Relaxed structures: In0.125Ga0.875As/Al0.125Ga0.875As on GaAs(001)

Each layer is strained to the substrate's lattice, and an alloy is one quasirandom cell.

A superlattice of the two layers (Al4As48Ga40In4), relaxed in r2SCAN:
96
Lattice="7.9917 0 0 0 7.9917 0 0 0 34.2265" pbc="T T T"
Ga 0.026 4.023 0.718
Ga 3.971 4.017 0.733
In 0.025 7.98 0.722
Ga 3.964 7.973 0.734
As 5.999 4.093 2.092
As 1.996 4.002 2.195
As 5.9 7.895 2.177
As 2.083 0.005 2.28
In 5.984 2.02 3.631
Ga 5.977 5.975 3.64
Ga 2.015 2.02 3.657
Ga 2.01 5.981 3.653
As 0.087 1.999 5.138
As 3.997 5.978 5.08
As 7.987 5.993 5.058
As 3.914 2.008 5.16
Ga 0.014 4.012 6.513
Ga 3.984 4.01 6.515
Ga 0.014 7.976 6.513
Ga 3.983 7.973 6.515
As 2.012 4.009 7.925
As 5.982 3.996 7.905
As 1.999 7.979 7.944
As 5.994 7.991 7.924
Ga 2.014 2.011 9.335
Ga 5.978 2.011 9.335
Ga 2.013 5.982 9.334
Ga 5.977 5.981 9.333
As 0.002 2.084 10.71
As 0.011 5.91 10.689
As 3.995 1.993 10.79
As 3.981 5.995 10.769
Ga 0.022 4.011 12.193
Ga 3.983 4.007 12.195
In 0.023 7.981 12.217
Ga 3.978 7.975 12.209
As 5.998 4.08 13.569
As 2.005 3.994 13.653
As 5.898 7.898 13.672
As 2.096 0.004 13.756
Ga 2.026 2.024 15.128
In 5.982 2.022 15.127
Ga 2.02 5.969 15.116
Ga 5.974 5.961 15.114
As 0.003 5.989 16.515
As 0.101 1.998 16.614
As 3.995 5.963 16.56
As 3.909 2.018 16.655
Ga 0.021 4.018 17.977
Ga 3.979 4.015 18.029
Al 0.019 7.966 17.97
Ga 3.977 7.964 17.984
As 1.988 4.018 19.43
As 6.007 3.996 19.39
As 1.993 7.965 19.411
As 6 7.987 19.37
Ga 1.996 1.993 20.805
Al 5.996 1.991 20.791
Ga 1.997 5.996 20.846
Ga 5.997 5.995 20.799
As 4.001 1.997 22.207
As 7.987 1.994 22.211
As 4.007 5.993 22.225
As 7.982 5.995 22.229
Ga 3.997 0.003 23.628
Ga 7.99 0.003 23.628
Ga 3.998 3.992 23.627
Ga 7.99 3.992 23.628
As 1.995 0 25.033
As 5.996 0.002 25.036
As 1.998 3.996 25.036
As 5.993 3.993 25.039
Ga 1.994 1.996 26.444
Ga 5.997 1.996 26.444
Ga 1.994 5.996 26.444
Ga 5.997 5.996 26.444
As 3.997 1.988 27.843
As 3.995 6.005 27.847
As 7.988 1.994 27.862
As 7.991 5.999 27.865
Ga 3.998 3.995 29.227
Ga 3.997 0.003 29.273
Al 7.984 0.003 29.282
Ga 7.987 3.995 29.268
As 2.021 3.987 30.644
As 1.998 0.013 30.683
As 5.988 0.006 30.703
As 5.967 3.991 30.662
Ga 2.018 5.978 32.047
Ga 2.02 2.019 32.097
Al 5.968 2.017 32.104
Ga 5.966 5.976 32.09
As 0.02 5.909 33.42
As -0.001 2.097 33.46
As 3.966 5.993 33.516
As 3.991 2.001 33.559
